Relaxed structures from a DFT study of SiCl2CH3 adsorbed on Si-terminated PtSi(011) (axes b < a < c)

They can include metastable forms and reference structures, such as a clean host or a free molecule. Learned potentials proposed many of the starting structures, and made any amorphous part.

A slab (CCl2H3Pt48Si49), relaxed in rev-vdW-DF2 with the first 48 atoms held:
103
Lattice="13.2958 0 0 -5.9615 11.8844 0 0 0 25" pbc="T T F"
Si 6.135 1.099 6
Si 12.101 1.52 6
Si 1.321 4.07 6
Si 7.286 4.491 6
Si -3.494 7.041 6
Si 2.472 7.462 6
Si 4.988 10.012 6
Si -2.342 10.433 6
Pt 3.877 0.831 6.859
Pt 8.06 2.352 6.859
Pt -0.938 3.802 6.859
Pt 3.245 5.323 6.859
Pt 7.544 6.773 6.859
Pt -1.569 8.294 6.859
Pt 2.729 9.744 6.859
Pt 6.912 11.265 6.859
Pt 10.164 0.376 7.21
Pt 1.167 1.826 7.21
Pt 5.35 3.347 7.21
Pt 9.648 4.797 7.21
Pt 0.535 6.318 7.21
Pt 4.834 7.768 7.21
Pt -4.279 9.289 7.21
Pt 0.019 10.739 7.21
Si 7.906 0.108 8.069
Si 10.422 2.658 8.069
Si 3.091 3.079 8.069
Si 5.607 5.629 8.069
Si -1.723 6.051 8.069
Si 0.793 8.601 8.069
Si 6.758 9.022 8.069
Si -4.021 11.572 8.069
Si 4.608 0.151 9.099
Si 7.124 2.701 9.099
Si -0.206 3.122 9.099
Si 2.31 5.672 9.099
Si 8.275 6.093 9.099
Si -2.505 8.643 9.099
Si 3.461 9.065 9.099
Si 5.977 11.615 9.099
Pt 0.567 0.984 9.958
Pt 4.866 2.433 9.958
Pt 9.049 3.955 9.958
Pt 0.051 5.405 9.958
Pt 4.234 6.926 9.958
Pt 8.533 8.376 9.958
Pt -0.58 9.897 9.958
Pt 3.719 11.347 9.958
Pt 6.956 0.471 10.258
Pt 11.178 1.969 10.264
Pt 2.127 3.449 10.266
Pt 6.362 4.942 10.27
Pt -2.674 6.414 10.268
Pt 1.547 7.91 10.264
Pt 5.806 9.386 10.264
Pt -3.269 10.883 10.265
Si 2.839 1.303 11.096
Si 8.947 1.639 11.12
Si -1.967 4.27 11.121
Si 4.121 4.622 11.112
Si 6.515 7.245 11.124
Si -0.682 7.579 11.119
Si 1.699 10.213 11.119
Si 7.794 10.553 11.123
Si -0.422 1.217 12.294
Si 5.544 1.637 12.29
Si 8.054 4.194 12.284
Si 0.739 4.602 12.283
Si 3.243 7.173 12.286
Si 9.205 7.579 12.292
Si -1.571 10.123 12.281
Si 4.393 10.561 12.291
Pt 10.546 0.986 13.047
Pt 5.722 3.946 13.04
Pt 10.039 5.392 13.048
Pt 0.918 6.912 13.042
Pt -3.897 9.884 13.036
Pt 0.402 11.337 13.042
Pt 1.555 2.414 13.088
Pt 5.221 8.377 13.05
Pt 3.574 0.416 13.166
Pt 7.845 1.901 13.203
Pt -1.216 3.398 13.197
Pt 3.033 4.887 13.214
Pt 7.249 6.361 13.2
Pt -1.783 7.834 13.202
Pt 2.433 9.338 13.198
Pt 6.696 10.81 13.21
Si 1.306 0.161 14.146
Si 3.821 2.724 14.105
Si 4.966 6.119 14.145
Si 9.792 3.143 14.159
Si -0.983 5.684 14.168
Si 7.491 8.655 14.177
Si 0.155 9.075 14.162
Si 2.675 11.628 14.163
Si 4.232 2.417 16.403
Cl 5.587 0.869 16.672
H 5.83 4.228 16.891
Cl 2.426 1.829 17.247
H 4.148 4.75 17.215
C 4.86 3.917 17.307
H 4.99 3.675 18.372

A slab (CCl2H3Pt48Si49), relaxed in rev-vdW-DF2 with the first 48 atoms held:
103
Lattice="13.2958 0 0 -5.9615 11.8844 0 0 0 25" pbc="T T F"
Si 6.135 1.099 6
Si 12.101 1.52 6
Si 1.321 4.07 6
Si 7.286 4.491 6
Si -3.494 7.041 6
Si 2.472 7.462 6
Si 4.988 10.012 6
Si -2.342 10.433 6
Pt 3.877 0.831 6.859
Pt 8.06 2.352 6.859
Pt -0.938 3.802 6.859
Pt 3.245 5.323 6.859
Pt 7.544 6.773 6.859
Pt -1.569 8.294 6.859
Pt 2.729 9.744 6.859
Pt 6.912 11.265 6.859
Pt 10.164 0.376 7.21
Pt 1.167 1.826 7.21
Pt 5.35 3.347 7.21
Pt 9.648 4.797 7.21
Pt 0.535 6.318 7.21
Pt 4.834 7.768 7.21
Pt -4.279 9.289 7.21
Pt 0.019 10.739 7.21
Si 7.906 0.108 8.069
Si 10.422 2.658 8.069
Si 3.091 3.079 8.069
Si 5.607 5.629 8.069
Si -1.723 6.051 8.069
Si 0.793 8.601 8.069
Si 6.758 9.022 8.069
Si -4.021 11.572 8.069
Si 4.608 0.151 9.099
Si 7.124 2.701 9.099
Si -0.206 3.122 9.099
Si 2.31 5.672 9.099
Si 8.275 6.093 9.099
Si -2.505 8.643 9.099
Si 3.461 9.065 9.099
Si 5.977 11.615 9.099
Pt 0.567 0.984 9.958
Pt 4.866 2.433 9.958
Pt 9.049 3.955 9.958
Pt 0.051 5.405 9.958
Pt 4.234 6.926 9.958
Pt 8.533 8.376 9.958
Pt -0.58 9.897 9.958
Pt 3.719 11.347 9.958
Pt 6.953 0.471 10.264
Pt 11.175 1.97 10.267
Pt 2.141 3.442 10.261
Pt 6.364 4.94 10.264
Pt -2.687 6.42 10.266
Pt 1.548 7.913 10.27
Pt 5.808 9.385 10.268
Pt -3.267 10.881 10.264
Si 2.846 1.3 11.119
Si 8.941 1.639 11.123
Si -1.976 4.275 11.098
Si 4.132 4.61 11.122
Si 6.515 7.24 11.121
Si -0.693 7.594 11.108
Si 1.701 10.216 11.125
Si 7.8 10.55 11.12
Si -0.423 1.209 12.281
Si 5.54 1.646 12.291
Si 8.06 4.188 12.293
Si 0.728 4.607 12.29
Si 3.24 7.164 12.285
Si 9.219 7.574 12.283
Si -1.575 10.146 12.286
Si 4.391 10.548 12.292
Pt 10.546 0.97 13.037
Pt 5.732 3.956 13.045
Pt 0.906 6.917 13.036
Pt 5.226 8.361 13.049
Pt -3.898 9.884 13.043
Pt 1.544 2.425 13.051
Pt 10.037 5.385 13.088
Pt 0.405 11.347 13.053
Pt 3.577 0.427 13.198
Pt 7.844 1.896 13.21
Pt -1.239 3.387 13.17
Pt 3.029 4.872 13.207
Pt 7.266 6.368 13.198
Pt -1.782 7.86 13.209
Pt 2.435 9.332 13.2
Pt 6.698 10.805 13.202
Si 9.788 3.132 14.146
Si -0.997 5.701 14.105
Si 0.153 9.081 14.14
Si 1.301 0.161 14.168
Si 3.824 2.714 14.162
Si 4.977 6.112 14.159
Si 7.498 8.655 14.168
Si 2.676 11.626 14.177
H 0.613 3.181 16.355
H 1.78 4.534 16.373
Si -0.54 5.359 16.388
C 0.83 4.167 16.791
Cl -0.089 7.203 17.231
Cl -2.303 4.683 17.255
H 0.927 4.07 17.882

A slab (CCl2H3Pt48Si49), relaxed in rev-vdW-DF2 with the first 48 atoms held:
103
Lattice="13.2958 0 0 -5.9615 11.8844 0 0 0 25" pbc="T T F"
Si 6.135 1.099 6
Si 12.101 1.52 6
Si 1.321 4.07 6
Si 7.286 4.491 6
Si -3.494 7.041 6
Si 2.472 7.462 6
Si 4.988 10.012 6
Si -2.342 10.433 6
Pt 3.877 0.831 6.859
Pt 8.06 2.352 6.859
Pt -0.938 3.802 6.859
Pt 3.245 5.323 6.859
Pt 7.544 6.773 6.859
Pt -1.569 8.294 6.859
Pt 2.729 9.744 6.859
Pt 6.912 11.265 6.859
Pt 10.164 0.376 7.21
Pt 1.167 1.826 7.21
Pt 5.35 3.347 7.21
Pt 9.648 4.797 7.21
Pt 0.535 6.318 7.21
Pt 4.834 7.768 7.21
Pt -4.279 9.289 7.21
Pt 0.019 10.739 7.21
Si 7.906 0.108 8.069
Si 10.422 2.658 8.069
Si 3.091 3.079 8.069
Si 5.607 5.629 8.069
Si -1.723 6.051 8.069
Si 0.793 8.601 8.069
Si 6.758 9.022 8.069
Si -4.021 11.572 8.069
Si 4.608 0.151 9.099
Si 7.124 2.701 9.099
Si -0.206 3.122 9.099
Si 2.31 5.672 9.099
Si 8.275 6.093 9.099
Si -2.505 8.643 9.099
Si 3.461 9.065 9.099
Si 5.977 11.615 9.099
Pt 0.567 0.984 9.958
Pt 4.866 2.433 9.958
Pt 9.049 3.955 9.958
Pt 0.051 5.405 9.958
Pt 4.234 6.926 9.958
Pt 8.533 8.376 9.958
Pt -0.58 9.897 9.958
Pt 3.719 11.347 9.958
Pt 6.955 0.471 10.258
Pt 11.178 1.969 10.264
Pt 2.127 3.448 10.267
Pt 6.362 4.943 10.268
Pt -2.674 6.414 10.268
Pt 1.547 7.91 10.265
Pt 5.806 9.385 10.264
Pt -3.268 10.883 10.265
Si 2.837 1.302 11.104
Si 8.947 1.639 11.12
Si -1.966 4.269 11.121
Si 4.12 4.623 11.108
Si 6.515 7.246 11.124
Si -0.682 7.58 11.119
Si 1.698 10.213 11.119
Si 7.795 10.553 11.121
Si -0.416 1.217 12.296
Si 5.544 1.636 12.292
Si 8.057 4.194 12.284
Si 0.739 4.602 12.283
Si 3.24 7.175 12.286
Si 9.206 7.578 12.291
Si -1.571 10.126 12.281
Si 4.393 10.56 12.291
Pt 10.55 0.985 13.046
Pt 5.722 3.947 13.027
Pt 10.042 5.391 13.049
Pt 0.916 6.914 13.042
Pt -3.896 9.885 13.035
Pt 0.401 11.337 13.045
Pt 1.557 2.417 13.098
Pt 5.219 8.375 13.053
Pt 3.576 0.419 13.177
Pt 7.846 1.9 13.203
Pt -1.213 3.397 13.198
Pt 3.031 4.889 13.211
Pt 7.251 6.362 13.198
Pt -1.783 7.835 13.202
Pt 2.431 9.34 13.198
Pt 6.697 10.808 13.206
Si 3.829 2.733 14.107
Si 4.969 6.108 14.135
Si 1.302 0.158 14.153
Si 9.793 3.142 14.157
Si -0.984 5.685 14.169
Si 7.494 8.656 14.176
Si 0.154 9.076 14.164
Si 2.677 11.629 14.163
Si 4.223 2.461 16.415
Cl 5.7 1.035 16.711
H 2.329 1.005 17.042
H 1.917 2.733 17.242
Cl 4.938 4.261 17.17
C 2.707 1.981 17.382
H 2.954 1.913 18.451

A slab (CCl2H3Pt48Si49), relaxed in rev-vdW-DF2 with the first 48 atoms held:
103
Lattice="13.2958 0 0 -5.9615 11.8844 0 0 0 25" pbc="T T F"
Si 6.135 1.099 6
Si 12.101 1.52 6
Si 1.321 4.07 6
Si 7.286 4.491 6
Si -3.494 7.041 6
Si 2.472 7.462 6
Si 4.988 10.012 6
Si -2.342 10.433 6
Pt 3.877 0.831 6.859
Pt 8.06 2.352 6.859
Pt -0.938 3.802 6.859
Pt 3.245 5.323 6.859
Pt 7.544 6.773 6.859
Pt -1.569 8.294 6.859
Pt 2.729 9.744 6.859
Pt 6.912 11.265 6.859
Pt 10.164 0.376 7.21
Pt 1.167 1.826 7.21
Pt 5.35 3.347 7.21
Pt 9.648 4.797 7.21
Pt 0.535 6.318 7.21
Pt 4.834 7.768 7.21
Pt -4.279 9.289 7.21
Pt 0.019 10.739 7.21
Si 7.906 0.108 8.069
Si 10.422 2.658 8.069
Si 3.091 3.079 8.069
Si 5.607 5.629 8.069
Si -1.723 6.051 8.069
Si 0.793 8.601 8.069
Si 6.758 9.022 8.069
Si -4.021 11.572 8.069
Si 4.608 0.151 9.099
Si 7.124 2.701 9.099
Si -0.206 3.122 9.099
Si 2.31 5.672 9.099
Si 8.275 6.093 9.099
Si -2.505 8.643 9.099
Si 3.461 9.065 9.099
Si 5.977 11.615 9.099
Pt 0.567 0.984 9.958
Pt 4.866 2.433 9.958
Pt 9.049 3.955 9.958
Pt 0.051 5.405 9.958
Pt 4.234 6.926 9.958
Pt 8.533 8.376 9.958
Pt -0.58 9.897 9.958
Pt 3.719 11.347 9.958
Pt 6.941 0.478 10.266
Pt 11.177 1.971 10.27
Pt 2.141 3.443 10.268
Pt 6.362 4.939 10.264
Pt -2.676 6.414 10.264
Pt 1.546 7.912 10.267
Pt 5.808 9.385 10.261
Pt -3.265 10.882 10.265
Si 2.848 1.298 11.121
Si 8.935 1.652 11.108
Si -1.966 4.274 11.125
Si 4.132 4.608 11.12
Si 6.513 7.242 11.119
Si -0.687 7.582 11.123
Si 1.691 10.217 11.098
Si 7.799 10.552 11.122
Si -0.427 1.222 12.285
Si 5.551 1.631 12.283
Si 8.054 4.204 12.285
Si 0.724 4.606 12.292
Si 3.245 7.151 12.281
Si 9.207 7.588 12.291
Si -1.569 10.13 12.293
Si 4.395 10.55 12.29
Pt 10.535 0.975 13.036
Pt 1.559 2.419 13.049
Pt 5.731 3.942 13.043
Pt 0.918 6.912 13.037
Pt -3.897 9.899 13.045
Pt 10.033 5.405 13.053
Pt 5.212 8.368 13.052
Pt 0.408 11.327 13.089
Pt 3.599 0.426 13.198
Pt 7.846 1.917 13.208
Pt -1.232 3.39 13.2
Pt 3.031 4.863 13.202
Pt 7.244 6.369 13.197
Pt -1.785 7.838 13.21
Pt 2.429 9.329 13.17
Pt 6.696 10.814 13.206
Si 9.782 3.139 14.139
Si 0.159 9.074 14.145
Si 2.67 11.643 14.105
Si 1.31 0.17 14.16
Si 3.831 2.713 14.169
Si -0.991 5.684 14.178
Si 4.969 6.104 14.168
Si 7.492 8.656 14.162
H 4.369 9.179 16.355
H 5.482 10.576 16.372
Si 3.132 11.311 16.389
C 4.548 10.173 16.791
Cl 9.471 1.286 17.235
Cl 1.396 10.568 17.253
H 4.651 10.079 17.882

A slab (CCl2H3Pt48Si49), relaxed in rev-vdW-DF2 with the first 48 atoms held:
103
Lattice="13.2958 0 0 -5.9615 11.8844 0 0 0 25" pbc="T T F"
Si 6.135 1.099 6
Si 12.101 1.52 6
Si 1.321 4.07 6
Si 7.286 4.491 6
Si -3.494 7.041 6
Si 2.472 7.462 6
Si 4.988 10.012 6
Si -2.342 10.433 6
Pt 3.877 0.831 6.859
Pt 8.06 2.352 6.859
Pt -0.938 3.802 6.859
Pt 3.245 5.323 6.859
Pt 7.544 6.773 6.859
Pt -1.569 8.294 6.859
Pt 2.729 9.744 6.859
Pt 6.912 11.265 6.859
Pt 10.164 0.376 7.21
Pt 1.167 1.826 7.21
Pt 5.35 3.347 7.21
Pt 9.648 4.797 7.21
Pt 0.535 6.318 7.21
Pt 4.834 7.768 7.21
Pt -4.279 9.289 7.21
Pt 0.019 10.739 7.21
Si 7.906 0.108 8.069
Si 10.422 2.658 8.069
Si 3.091 3.079 8.069
Si 5.607 5.629 8.069
Si -1.723 6.051 8.069
Si 0.793 8.601 8.069
Si 6.758 9.022 8.069
Si -4.021 11.572 8.069
Si 4.608 0.151 9.099
Si 7.124 2.701 9.099
Si -0.206 3.122 9.099
Si 2.31 5.672 9.099
Si 8.275 6.093 9.099
Si -2.505 8.643 9.099
Si 3.461 9.065 9.099
Si 5.977 11.615 9.099
Pt 0.567 0.984 9.958
Pt 4.866 2.433 9.958
Pt 9.049 3.955 9.958
Pt 0.051 5.405 9.958
Pt 4.234 6.926 9.958
Pt 8.533 8.376 9.958
Pt -0.58 9.897 9.958
Pt 3.719 11.347 9.958
Pt 6.953 0.472 10.264
Pt 11.175 1.968 10.264
Pt 2.141 3.442 10.258
Pt 6.364 4.94 10.264
Pt -2.687 6.419 10.266
Pt 1.548 7.915 10.267
Pt 5.808 9.385 10.268
Pt -3.267 10.881 10.265
Si 2.846 1.3 11.12
Si 8.942 1.64 11.121
Si -1.978 4.273 11.101
Si 4.133 4.609 11.121
Si 6.516 7.24 11.121
Si -0.695 7.595 11.109
Si 1.7 10.217 11.124
Si 7.799 10.55 11.119
Si -0.424 1.211 12.281
Si 5.539 1.647 12.292
Si 8.065 4.188 12.296
Si 0.73 4.606 12.29
Si 3.243 7.164 12.284
Si 9.221 7.573 12.284
Si -1.573 10.146 12.287
Si 4.392 10.548 12.291
Pt 10.546 0.971 13.034
Pt 1.548 2.424 13.045
Pt 5.735 3.956 13.046
Pt 0.908 6.918 13.022
Pt 5.227 8.361 13.049
Pt -3.897 9.885 13.042
Pt 10.038 5.387 13.096
Pt 0.406 11.347 13.053
Pt 3.579 0.427 13.199
Pt 7.844 1.895 13.206
Pt -1.241 3.389 13.172
Pt 3.031 4.87 13.204
Pt 7.269 6.368 13.198
Pt -1.782 7.86 13.214
Pt 2.435 9.332 13.198
Pt 6.698 10.805 13.202
Si -0.983 5.703 14.101
Si 0.155 9.079 14.141
Si 1.302 0.162 14.164
Si 3.822 2.716 14.166
Si 9.783 3.128 14.156
Si 4.979 6.112 14.157
Si 7.498 8.656 14.17
Si 2.679 11.627 14.174
Si -0.623 5.412 16.41
Cl 0.526 3.713 16.728
H 10.505 4.405 17.031
Cl 0.455 7.036 17.126
H -2.813 6.181 17.235
C -2.208 5.273 17.376
H -1.987 5.15 18.446
